Relaxed crystal structures

KTeOF5 (P4/nmm), relaxed in r2SCAN:
{"group": "P4/nmm", "origin": 2, "cell": {"a": 5.79, "c": 8.475}, "sites": [["K", "2a", 0.75, 0.25, 0], ["Te", "2c", 0.25, 0.25, 0.2593], ["O", "2c", 0.25, 0.25, 0.0463], ["F", "2c", 0.25, 0.25, 0.4762], ["F", "8j", 0.0206, 0.0206, 0.2704]]}

CsTeOF5 (P1), relaxed in r2SCAN:
{"group": "P1", "cell": {"a": 5.51, "b": 5.197, "c": 5.205, "alpha": 97.15, "beta": 93.83, "gamma": 97.68}, "sites": [["Cs", "1a", 0.5, 0.5, 0.5], ["Te", "1a", 0.0267, 0.0152, 0.9893], ["O", "1a", 0.3081, 0.1917, 0.9188], ["F", "1a", 0.9273, 0.2954, 0.2045], ["F", "1a", 0.1604, 0.8971, 0.29], ["F", "1a", 0.732, 0.8279, 0.0722], ["F", "1a", 0.0556, 0.6911, 0.7933], ["F", "1a", 0.8245, 0.0864, 0.7072]]}

RbTeOF5 (P1), relaxed in r2SCAN:
{"group": "P1", "cell": {"a": 5.22, "b": 5.092, "c": 5.054, "alpha": 97.06, "beta": 95.08, "gamma": 98.6}, "sites": [["Rb", "1a", 0.5, 0.5, 0.5], ["Te", "1a", 0.0251, 0.0192, 0.9891], ["O", "1a", 0.3163, 0.2177, 0.9235], ["F", "1a", 0.9151, 0.2962, 0.213], ["F", "1a", 0.1783, 0.904, 0.2986], ["F", "1a", 0.7201, 0.8108, 0.0699], ["F", "1a", 0.0628, 0.6936, 0.7845], ["F", "1a", 0.8025, 0.0799, 0.6958]]}

BaTeO2F4 (P1), relaxed in r2SCAN:
{"group": "P1", "cell": {"a": 4.914, "b": 5.105, "c": 4.899, "alpha": 99.28, "beta": 96.27, "gamma": 98.79}, "sites": [["Ba", "1a", 0.5, 0.5, 0.5], ["Te", "1a", 0.0424, 1.0018, 0.955], ["O", "1a", 0.334, 0.2526, 0.9242], ["O", "1a", 0.0661, 0.6906, 0.7301], ["F", "1a", 0.9275, 0.2815, 0.2127], ["F", "1a", 0.2344, 0.9312, 0.2934], ["F", "1a", 0.7157, 0.8033, 0.0678], ["F", "1a", 0.7727, 0.0824, 0.679]]}

Cs5SbTe4O4F26 (P1), relaxed in r2SCAN:
{"group": "P1", "cell": {"a": 11.445, "b": 12.405, "c": 5.231, "alpha": 93.72, "beta": 97.28, "gamma": 96.37}, "sites": [["Cs", "1a", 0.3, 0.1, 0.5], ["Cs", "1a", 0.698, 0.8943, 0.5139], ["Cs", "1a", 0.0939, 0.6953, 0.504], ["Cs", "1a", 0.4977, 0.4984, 0.5072], ["Cs", "1a", 0.899, 0.2905, 0.5076], ["Sb", "1a", 0.002, -0.0039, 1.0076], ["Te", "1a", 0.4079, 0.7988, 0.9957], ["Te", "1a", 0.8108, 0.5938, 0.9949], ["Te", "1a", 0.2131, 0.3974, 0.9965], ["Te", "1a", 0.6101, 0.1965, 0.996], ["O", "1a", 0.557, 0.8112, 0.9296], ["O", "1a", 0.9598, 0.6076, 0.9273], ["O", "1a", 0.3621, 0.4151, 0.9292], ["O", "1a", 0.7597, 0.2103, 0.9321], ["F", "1a", 0.1587, 0.0138, 0.9185], ["F", "1a", 0.0375, 0.1312, 0.2086], ["F", "1a", 0.423, 0.9306, 0.2065], ["F", "1a", 0.8251, 0.7253, 0.2061], ["F", "1a", 0.2232, 0.5293, 0.2036], ["F", "1a", 0.623, 0.3276, 0.2072], ["F", "1a", 0.0614, 0.9258, 0.3002], ["F", "1a", 0.4365, 0.7247, 0.2976], ["F", "1a", 0.841, 0.5196, 0.2963], ["F", "1a", 0.2471, 0.326, 0.3014], ["F", "1a", 0.638, 0.1222, 0.2978], ["F", "1a", 0.8467, 0.978, 0.1001], ["F", "1a", 0.2509, 0.7855, 0.0731], ["F", "1a", 0.6541, 0.5787, 0.0739], ["F", "1a", 0.0568, 0.3777, 0.0756], ["F", "1a", 0.4522, 0.181, 0.07], ["F", "1a", 0.9676, 0.8607, 0.8076], ["F", "1a", 0.3551, 0.6646, 0.802], ["F", "1a", 0.759, 0.4592, 0.8016], ["F", "1a", 0.1669, 0.2604, 0.8094], ["F", "1a", 0.5588, 0.062, 0.802], ["F", "1a", 0.9455, 0.0655, 0.7126], ["F", "1a", 0.3415, 0.8695, 0.7125], ["F", "1a", 0.7432, 0.6632, 0.711], ["F", "1a", 0.1428, 0.4625, 0.709], ["F", "1a", 0.5437, 0.2657, 0.7108]]}

CsRbTe2O2F10 (P1), relaxed in r2SCAN:
{"group": "P1", "cell": {"a": 6.853, "b": 7.129, "c": 6.863, "alpha": 67.02, "beta": 68.47, "gamma": 69.54}, "sites": [["Cs", "1a", 0.25, 0.25, 0.25], ["Rb", "1a", 0.7438, 0.7578, 0.7465], ["Te", "1a", 0.9832, 0.9947, 0.0237], ["Te", "1a", 0.4922, 0.5069, 0.5303], ["O", "1a", 0.8951, 0.0077, 0.297], ["O", "1a", 0.4197, 0.5261, 0.7996], ["F", "1a", 0.2819, 0.9132, 0.0031], ["F", "1a", 0.7925, 0.423, 0.5002], ["F", "1a", 0.0046, 0.2767, 0.8878], ["F", "1a", 0.5173, 0.7872, 0.387], ["F", "1a", 0.0784, 0.9846, 0.7325], ["F", "1a", 0.5751, 0.4942, 0.2413], ["F", "1a", 0.7087, 0.0731, 0.9725], ["F", "1a", 0.2106, 0.5874, 0.4955], ["F", "1a", 0.9786, 0.7131, 0.0892], ["F", "1a", 0.484, 0.2246, 0.6065]]}

LiTeOF5 (P1), relaxed in r2SCAN:
{"group": "P1", "cell": {"a": 5.436, "b": 5.446, "c": 5.413, "alpha": 56.41, "beta": 56.11, "gamma": 56.14}, "sites": [["Li", "1a", 0.51, 0.49, 0.49], ["Te", "1a", 0.9705, 0.0264, 0.0333], ["O", "1a", 0.7517, 0.1237, 0.3801], ["F", "1a", 0.354, 0.7737, 0.1123], ["F", "1a", 0.1115, 0.3711, 0.7594], ["F", "1a", 0.2075, 0.9067, 0.6764], ["F", "1a", 0.6365, 0.2574, 0.8781], ["F", "1a", 0.8726, 0.6624, 0.227]]}

LiTeOF5 (C2/m), relaxed in r2SCAN:
{"group": "C2/m", "cell": {"a": 10.095, "b": 5.651, "c": 9.388, "beta": 95.7}, "sites": [["Li", "4i", 0.8912, 0, 0.9035], ["Te", "4i", 0.8248, 0, 0.2584], ["O", "4i", 0.9208, 0, 0.107], ["F", "4i", 0.7157, 0, 0.4044], ["F", "8j", 0.7039, 0.231, 0.1741], ["F", "8j", 0.9219, 0.2359, 0.3569]]}

LiTeOF5 (P-1), relaxed in r2SCAN:
{"group": "P-1", "cell": {"a": 6.172, "b": 5.078, "c": 9.334, "alpha": 96.77, "beta": 104.11, "gamma": 54.08}, "sites": [["Li", "2i", 0.1986, -0.0022, 0.1028], ["Te", "2i", 0.874, 0.795, 0.2492], ["O", "2i", 0.9856, 0.8308, 0.096], ["F", "2i", 0.7512, 0.7464, 0.3987], ["F", "2i", 0.6263, 0.2405, 0.2659], ["F", "2i", 0.1486, 0.7755, 0.3931], ["F", "2i", 0.0887, 0.334, 0.2461], ["F", "2i", 0.5831, 0.7874, 0.1231]]}
